Relaxed point defects in PdTi39N40 (I4/m)

Each is one defect in a periodic cell, named by the atoms that it adds and removes. Nearby atoms may have rearranged, and its site needn't be the most stable one. Unless it was free, the lattice is the bulk crystal's, which may come from another functional.

One N vacancy (N39PdTi39), relaxed in r2SCAN:
79
Lattice="-9.4844 0 0 0 -9.4844 0 4.7422 4.7422 8.4829" pbc="T T T"
Pd 0 0 0.995
N -3.819 -7.569 2.105
Ti 0.993 -7.457 2.117
Ti -5.678 -6.657 2.104
N -0.952 -6.642 2.112
N -7.569 -5.665 2.105
Ti -2.827 -5.678 2.104
N -4.742 -4.742 2.078
Ti 0 -4.742 2.091
Ti -6.657 -3.806 2.104
N -1.916 -3.819 2.105
Ti -3.806 -2.827 2.104
N 0.952 -2.843 2.112
Ti -0.993 -2.027 2.117
N -5.665 -1.916 2.105
Ti -7.457 -0.993 2.117
N -2.843 -0.952 2.112
Ti -4.742 0 2.091
N -6.642 0.952 2.112
Ti -2.027 0.993 2.117
N -5.693 -6.636 4.236
Ti -0.945 -6.649 4.225
N -2.848 -5.693 4.236
Ti 1.908 -5.68 4.246
Ti -4.742 -4.742 4.179
N 0 -4.742 4.23
N -6.636 -3.791 4.236
Ti -1.908 -3.805 4.246
N -3.791 -2.848 4.236
Ti 0.945 -2.835 4.225
Ti -5.68 -1.908 4.246
N -0.947 -1.898 4.215
Ti -2.835 -0.945 4.225
N 1.898 -0.947 4.215
N -4.742 0 4.23
Ti -6.649 0.945 4.225
N -1.898 0.947 4.215
Ti -3.805 1.908 4.246
N 0.947 1.898 4.215
Ti 0 0 4.283
N -4.742 -4.742 6.275
N 0.942 -2.849 6.34
Ti -0.972 -1.9 6.327
Ti 1.9 -0.972 6.327
N -2.849 -0.942 6.34
N 0 0 6.338
N 2.849 0.942 6.34
Ti -1.9 0.972 6.327
Ti 0.972 1.9 6.327
N -0.942 2.849 6.34
Ti -2.884 -5.664 6.384
N 1.904 -5.688 6.358
Ti 0 -4.742 6.368
N -1.904 -3.797 6.358
Ti 2.884 -3.821 6.384
Ti -3.821 -2.884 6.384
N -5.688 -1.904 6.358
Ti -4.742 0 6.368
N -3.797 1.904 6.358
Ti -5.664 2.884 6.384
Ti 0.895 -2.805 8.447
Ti -2.805 -0.895 8.447
Ti 2.805 0.895 8.447
Ti -0.895 2.805 8.447
N 0 -4.742 8.47
Ti -1.973 -3.812 8.474
N 2.755 -3.757 8.452
N -3.757 -2.755 8.452
Ti 3.812 -1.973 8.474
N -0.977 -1.899 8.457
N 1.899 -0.977 8.457
N -4.742 0 8.47
Ti 0 0 8.456
N -1.899 0.977 8.457
N 0.977 1.899 8.457
Ti -3.812 1.973 8.474
N 3.757 2.755 8.452
N -2.755 3.757 8.452
Ti 1.973 3.812 8.474
